Relaxed surfaces of AsFe4Ni15 (C2/m)

Miller indices refer to the conventional cell with roughly a = 15.0 Å, b = 5.0 Å, c = 6.1 Å, beta = 105.8°. A slab's termination, or an adsorbate's site, needn't be the most stable one. Unless it was free, the lattice is the bulk crystal's, which may come from another functional.

A (42-1) slab (4 As, 16 Fe and 60 Ni atoms, net moment 91 μB), relaxed in r2SCAN:
80
Lattice="8.6321 0 0 4.3112 12.4636 0 0 0 20.2809" pbc="T T F"
As 0.002 0.007 6.98
Ni 4.313 0.001 7.137
Ni 2.175 1.243 7.147
Ni 6.467 1.259 7.136
Fe 4.316 2.484 7.136
Ni 8.623 2.501 7.145
Ni 2.168 3.745 7.145
Ni 6.472 3.743 7.135
Ni 4.313 4.987 7.134
Fe 8.639 4.959 7.112
Ni 2.154 6.226 7.131
Fe 4.294 7.484 7.113
Ni 8.619 7.478 7.143
Ni 10.782 8.726 7.135
Ni 4.305 9.956 7.14
Fe 8.638 9.997 7.102
Ni 6.484 11.214 7.131
Ni 10.786 11.2 7.138
Ni 6.476 6.24 7.154
Ni 6.477 8.712 7.155
Ni 0.715 1.229 9.149
Ni 5.05 1.245 9.124
Ni 2.887 2.481 9.116
Fe 7.167 2.51 9.092
Ni 5.031 3.739 9.127
Ni 9.34 3.741 9.111
Fe 2.887 5.007 9.072
Ni 7.191 4.971 9.138
Ni 5.016 6.222 9.138
Ni 9.367 6.22 9.125
Ni 2.877 7.474 9.131
As 7.193 7.483 9.148
Ni 5.003 8.744 9.131
Ni 9.364 8.734 9.121
Ni 7.186 9.999 9.115
Fe 11.492 9.95 9.11
Ni 9.36 11.213 9.12
Fe 7.218 12.438 9.1
Ni 11.509 12.46 9.15
Ni 5.024 11.219 9.15
As 1.435 2.483 11.133
Ni 3.612 3.745 11.143
Ni 10.069 4.996 11.143
Ni 7.913 8.737 11.132
Ni 10.062 9.97 11.131
Ni 7.916 11.211 11.131
Fe 5.768 0.016 11.171
Ni 3.625 1.222 11.15
Ni 7.896 1.232 11.16
Ni 5.751 2.492 11.15
Ni 7.893 3.747 11.156
Fe 5.741 4.96 11.209
Ni 3.597 6.227 11.154
Ni 7.92 6.225 11.17
Ni 5.741 7.485 11.165
Fe 10.093 7.456 11.189
Ni 3.578 8.721 11.157
Fe 5.721 9.993 11.181
Ni 12.211 11.217 11.161
Ni 5.754 12.431 11.166
Ni 4.323 0.011 13.141
Ni 6.479 1.24 13.145
Ni 2.151 1.254 13.126
Ni 8.641 2.488 13.138
Ni 2.152 3.727 13.127
Ni 6.474 3.741 13.15
Ni 4.315 4.979 13.147
Ni 2.156 6.224 13.146
Ni 6.46 6.222 13.136
Fe 4.312 7.483 13.145
Ni 8.638 7.465 13.136
Ni 6.453 8.724 13.134
Ni 10.793 8.707 13.145
Ni 4.315 9.965 13.144
Ni 6.455 11.216 13.15
Ni 10.786 11.23 13.143
Fe 4.334 2.482 13.168
Fe 8.621 5.008 13.169
Fe 4.301 12.433 13.179
As 8.626 9.96 13.301

A (42-1) slab with H2O added as an adsorbate (4 As, 16 Fe, 2 H, 60 Ni and 1 O atoms, net moment 90.7 μB), relaxed in r2SCAN with the first 40 atoms held:
83
Lattice="8.6321 0 0 4.3112 12.4636 0 0 0 20.2809" pbc="T T F"
As 0.002 0.007 5.73
Ni 4.313 0.001 5.887
Ni 2.175 1.243 5.897
Ni 6.467 1.259 5.886
Fe 4.316 2.484 5.886
Ni 8.623 2.501 5.895
Ni 2.168 3.745 5.895
Ni 6.472 3.743 5.885
Ni 4.313 4.987 5.884
Fe 8.639 4.959 5.862
Ni 2.154 6.226 5.881
Ni 6.476 6.24 5.904
Fe 4.294 7.484 5.863
Ni 8.619 7.478 5.893
Ni 6.477 8.712 5.905
Ni 10.782 8.726 5.885
Ni 4.305 9.956 5.89
Fe 8.638 9.997 5.852
Ni 6.484 11.214 5.881
Ni 10.786 11.2 5.888
Fe 7.167 2.51 7.842
Fe 2.887 5.007 7.822
Ni 0.715 1.229 7.899
Ni 5.05 1.245 7.874
Ni 2.887 2.481 7.866
Ni 5.031 3.739 7.877
Ni 9.34 3.741 7.861
Ni 7.191 4.971 7.888
Ni 5.016 6.222 7.888
Ni 9.367 6.22 7.875
Ni 2.877 7.474 7.881
As 7.193 7.483 7.898
Ni 5.003 8.744 7.881
Ni 9.364 8.734 7.871
Ni 7.186 9.999 7.865
Fe 11.492 9.95 7.86
Ni 5.024 11.219 7.9
Ni 9.36 11.213 7.87
Fe 7.218 12.438 7.85
Ni 11.509 12.46 7.9
Fe 5.769 0.012 9.919
Ni 3.625 1.222 9.901
Ni 7.894 1.23 9.904
As 1.439 2.482 9.876
Ni 5.755 2.489 9.897
Ni 3.617 3.745 9.887
Ni 7.901 3.755 9.923
Ni 10.06 4.995 9.907
Ni 3.6 6.224 9.897
Ni 7.931 6.212 9.944
Ni 5.746 7.484 9.911
Fe 10.097 7.455 9.929
Ni 3.581 8.72 9.905
Ni 7.913 8.734 9.876
Fe 5.723 9.991 9.929
Ni 10.064 9.967 9.882
Ni 7.917 11.208 9.882
Ni 12.213 11.215 9.912
Ni 5.754 12.431 9.918
Fe 5.746 4.959 9.953
Ni 4.328 0.011 11.891
Ni 6.482 1.238 11.893
Ni 2.155 1.251 11.882
Fe 4.334 2.48 11.918
Ni 8.652 2.47 11.872
Ni 2.166 3.711 11.862
Ni 6.466 3.736 11.892
Ni 4.316 4.979 11.891
Ni 2.167 6.235 11.877
Ni 6.453 6.223 11.88
Fe 4.315 7.482 11.894
Ni 8.648 7.485 11.876
Ni 6.454 8.723 11.88
Ni 10.799 8.705 11.893
Ni 4.319 9.966 11.895
Ni 6.458 11.213 11.9
Ni 10.79 11.23 11.896
Fe 4.304 12.432 11.93
As 8.634 9.965 12.046
Fe 8.621 5.011 12.05
O 8.756 4.941 14.229
H 9.191 4.097 14.419
H 9.39 5.627 14.484

A (42-1) slab with NH3 added as an adsorbate (4 As, 16 Fe, 3 H, 1 N and 60 Ni atoms, net moment 90.5 μB), relaxed in r2SCAN with the first 40 atoms held:
84
Lattice="8.6321 0 0 4.3112 12.4636 0 0 0 20.2809" pbc="T T F"
As 0.002 0.007 5.73
Ni 4.313 0.001 5.887
Ni 2.175 1.243 5.897
Ni 6.467 1.259 5.886
Fe 4.316 2.484 5.886
Ni 8.623 2.501 5.895
Ni 2.168 3.745 5.895
Ni 6.472 3.743 5.885
Ni 4.313 4.987 5.884
Fe 8.639 4.959 5.862
Ni 2.154 6.226 5.881
Ni 6.476 6.24 5.904
Fe 4.294 7.484 5.863
Ni 8.619 7.478 5.893
Ni 6.477 8.712 5.905
Ni 10.782 8.726 5.885
Ni 4.305 9.956 5.89
Fe 8.638 9.997 5.852
Ni 6.484 11.214 5.881
Ni 10.786 11.2 5.888
Fe 7.167 2.51 7.842
Fe 2.887 5.007 7.822
Ni 0.715 1.229 7.899
Ni 5.05 1.245 7.874
Ni 2.887 2.481 7.866
Ni 5.031 3.739 7.877
Ni 9.34 3.741 7.861
Ni 7.191 4.971 7.888
Ni 5.016 6.222 7.888
Ni 9.367 6.22 7.875
Ni 2.877 7.474 7.881
As 7.193 7.483 7.898
Ni 5.003 8.744 7.881
Ni 9.364 8.734 7.871
Ni 7.186 9.999 7.865
Fe 11.492 9.95 7.86
Ni 5.024 11.219 7.9
Ni 9.36 11.213 7.87
Fe 7.218 12.438 7.85
Ni 11.509 12.46 7.9
Fe 5.771 0.013 9.916
Ni 3.605 1.228 9.932
Ni 7.897 1.231 9.902
As 1.466 2.433 9.939
Ni 5.754 2.485 9.894
Ni 3.617 3.746 9.887
Ni 7.896 3.746 9.891
Ni 10.069 4.994 9.878
Ni 3.6 6.224 9.903
Ni 7.921 6.228 9.917
Fe 10.097 7.45 9.937
Ni 5.743 7.482 9.916
Ni 3.58 8.717 9.906
Ni 7.916 8.739 9.887
Fe 5.723 9.991 9.926
Ni 10.065 9.968 9.884
Ni 7.914 11.218 9.877
Ni 12.219 11.212 9.907
Fe 5.747 4.956 9.957
Ni 5.761 12.453 9.951
Ni 6.487 1.231 11.895
Fe 4.363 2.489 11.888
Ni 8.643 2.492 11.862
Ni 2.154 3.732 11.85
Ni 6.484 3.731 11.899
Ni 4.324 4.973 11.899
Fe 8.626 5.005 11.904
Ni 2.163 6.217 11.894
Ni 6.465 6.213 11.887
Fe 4.315 7.473 11.896
Ni 8.643 7.458 11.886
Ni 6.452 8.705 11.887
Ni 10.799 8.696 11.895
Ni 4.323 9.955 11.893
Ni 6.47 11.17 11.893
Ni 10.801 11.218 11.895
Ni 8.67 12.444 11.883
Fe 12.922 12.415 11.904
As 8.638 9.946 12.048
Ni 2.195 1.187 12.121
N 2.176 1.277 14.128
H 1.684 2.114 14.428
H 1.708 0.471 14.529
H 3.117 1.309 14.509

A (42-1) slab with NH3 added as an adsorbate (4 As, 16 Fe, 3 H, 1 N and 60 Ni atoms, net moment 90.6 μB), relaxed in r2SCAN with the first 40 atoms held:
84
Lattice="8.6321 0 0 4.3112 12.4636 0 0 0 20.2809" pbc="T T F"
As 0.002 0.007 5.73
Ni 4.313 0.001 5.887
Ni 2.175 1.243 5.897
Ni 6.467 1.259 5.886
Fe 4.316 2.484 5.886
Ni 8.623 2.501 5.895
Ni 2.168 3.745 5.895
Ni 6.472 3.743 5.885
Ni 4.313 4.987 5.884
Fe 8.639 4.959 5.862
Ni 2.154 6.226 5.881
Ni 6.476 6.24 5.904
Fe 4.294 7.484 5.863
Ni 8.619 7.478 5.893
Ni 6.477 8.712 5.905
Ni 10.782 8.726 5.885
Ni 4.305 9.956 5.89
Fe 8.638 9.997 5.852
Ni 6.484 11.214 5.881
Ni 10.786 11.2 5.888
Fe 7.167 2.51 7.842
Fe 2.887 5.007 7.822
Ni 0.715 1.229 7.899
Ni 5.05 1.245 7.874
Ni 2.887 2.481 7.866
Ni 5.031 3.739 7.877
Ni 9.34 3.741 7.861
Ni 7.191 4.971 7.888
Ni 5.016 6.222 7.888
Ni 9.367 6.22 7.875
Ni 2.877 7.474 7.881
As 7.193 7.483 7.898
Ni 5.003 8.744 7.881
Ni 9.364 8.734 7.871
Ni 7.186 9.999 7.865
Fe 11.492 9.95 7.86
Ni 5.024 11.219 7.9
Ni 9.36 11.213 7.87
Fe 7.218 12.438 7.85
Ni 11.509 12.46 7.9
Fe 5.769 0.012 9.919
Ni 3.625 1.222 9.9
Ni 7.894 1.231 9.904
As 1.438 2.485 9.878
Ni 5.756 2.489 9.895
Ni 3.616 3.746 9.888
Ni 7.902 3.756 9.923
Fe 5.746 4.959 9.948
Ni 10.058 4.994 9.911
Ni 3.6 6.224 9.898
Ni 7.932 6.209 9.945
Ni 5.746 7.485 9.91
Fe 10.097 7.455 9.929
Ni 3.581 8.72 9.905
Ni 7.913 8.734 9.875
Fe 5.723 9.992 9.929
Ni 10.064 9.967 9.881
Ni 7.917 11.209 9.882
Ni 12.213 11.215 9.911
Ni 5.754 12.432 9.916
Ni 4.328 0.012 11.89
Ni 6.482 1.239 11.892
Ni 2.156 1.251 11.879
Fe 4.337 2.48 11.917
Ni 8.652 2.469 11.871
Ni 2.168 3.711 11.864
Ni 6.46 3.738 11.885
Ni 4.318 4.98 11.89
Ni 2.168 6.236 11.879
Ni 6.45 6.221 11.874
Fe 4.317 7.483 11.895
Ni 8.648 7.486 11.874
Ni 6.456 8.723 11.88
Ni 10.8 8.706 11.891
Ni 4.32 9.966 11.895
Ni 6.459 11.212 11.899
Ni 10.791 11.231 11.895
Fe 4.304 12.432 11.929
As 8.635 9.965 12.045
Fe 8.622 5.011 12.084
N 8.657 4.944 14.217
H 8.202 4.099 14.549
H 9.614 4.942 14.554
H 8.177 5.744 14.615
